Relaxed structures from a DFT study of rutile TiO2 with 2 Ga for Ti and 1 O vacancy in 8 formula units; lowest arrangement found, (110) film clamped to the lattice of RuO2

They can include metastable forms, forms that only their symmetry keeps from distorting, and reference structures, such as a clean host or a free molecule. Many lattices were held, and may come from another functional. Learned potentials proposed many of the starting structures, and made any amorphous part.

A crystal, started in the rutile structure (2 Ga, 15 O and 6 Ti atoms), relaxed in PBEsol while clamped as a (110) film:
23
Lattice="4.6005 4.6196 -0.0223 4.3894 -4.3926 -0.0019 -4.5041 -0.1253 -6.1764" pbc="T T T"
O -1.421 -1.411 -6.17
Ga 4.184 -0.179 -6.167
O 1.363 1.39 -6.18
Ti -0.059 0.074 -6.145
Ti 2.28 2.268 -4.816
O 3.618 0.949 -4.656
O 0.924 3.646 -4.657
O 0.831 -0.896 -4.613
O -0.899 0.829 -4.619
Ga 2.318 -2.078 -4.459
O 3.222 3.251 -3.168
Ti 0.169 0.007 -3.064
Ti 4.635 0.18 -3.092
O 1.412 1.421 -3.106
O 1.294 -3.094 -3.02
O 3.129 -1.238 -2.977
Ti 2.424 2.458 -1.816
Ti 2.325 -2.134 -1.567
O 3.528 -3.558 -1.473
O 0.821 -0.852 -1.49
O 5.332 -0.776 -1.539
O 3.589 0.955 -1.521
O 2.986 3.002 -0.026

A crystal, started in the rutile structure (2 Ga, 15 O and 6 Ti atoms), relaxed in r2SCAN+rVV10 while clamped as a (110) film:
23
Lattice="4.5734 4.598 -0.0139 4.3948 -4.3952 -0.0004 -4.4953 -0.113 -6.2058" pbc="T T T"
O -1.41 -1.406 -6.199
Ga 4.189 -0.18 -6.19
Ti -0.065 0.057 -6.164
O 1.358 1.383 -6.203
Ti 2.262 2.256 -4.822
O 3.616 0.943 -4.68
O 0.917 3.643 -4.68
O 0.833 -0.898 -4.627
O -0.906 0.832 -4.641
Ga 2.314 -2.083 -4.48
O 3.203 3.235 -3.163
Ti 0.153 0.011 -3.076
Ti 4.602 0.163 -3.105
O 1.402 1.415 -3.127
O 1.301 -3.092 -3.03
O 3.125 -1.25 -2.997
Ti 2.407 2.446 -1.802
Ti 2.314 -2.145 -1.572
O 3.542 -3.553 -1.474
O 0.831 -0.846 -1.493
O 5.321 -0.792 -1.542
O 3.571 0.944 -1.519
O 7.368 -1.398 -0.016

A crystal, started in the rutile structure (2 Ga, 15 O and 6 Ti atoms), relaxed in LDA while clamped as a (110) film:
23
Lattice="4.5449 4.5646 -0.0187 4.3589 -4.3589 0 -4.4623 -0.1132 -6.1462" pbc="T T T"
O 1.35 1.378 -6.157
O -1.402 -1.387 -6.139
Ga 4.149 -0.181 -6.132
Ti -0.059 0.062 -6.111
Ti 2.252 2.246 -4.781
O 0.829 -0.887 -4.593
O -0.887 0.828 -4.585
O 3.582 0.932 -4.633
O 0.904 3.608 -4.634
Ga 2.3 -2.066 -4.431
O 3.187 3.217 -3.16
Ti 0.158 0.008 -3.052
Ti 4.572 0.159 -3.071
O 1.4 1.411 -3.092
O 1.289 -3.062 -3.003
O 3.102 -1.226 -2.96
Ti 2.4 2.431 -1.8
Ti 2.29 -2.129 -1.553
O 3.502 -3.533 -1.464
O 0.813 -0.844 -1.477
O 5.285 -0.78 -1.523
O 3.553 0.94 -1.515
O 2.952 2.962 -0.018
